Relaxed surfaces of RuSnMn (P4/nmm)

Miller indices refer to the conventional cell with roughly a = 4.3 Å, c = 5.8 Å. A slab's termination, or an adsorbate's site, needn't be the most stable one. Unless it was free, the lattice is the bulk crystal's, which may come from another functional.

A (001) slab (4 Mn, 4 Ru and 4 Sn atoms, net moment 0.2 μB), relaxed in r2SCAN:
12
Lattice="4.2033 0 0 0 4.2033 0 0 0 24.0457" pbc="T T F"
Sn 3.152 3.152 7.195
Mn 1.051 1.051 7.401
Ru 3.152 1.051 8.932
Ru 1.051 3.152 8.932
Mn 3.152 3.152 10.522
Sn 1.051 1.051 10.665
Sn 3.152 3.152 13.381
Mn 1.051 1.051 13.524
Ru 3.152 1.051 15.114
Ru 1.051 3.152 15.114
Mn 3.152 3.152 16.645
Sn 1.051 1.051 16.851
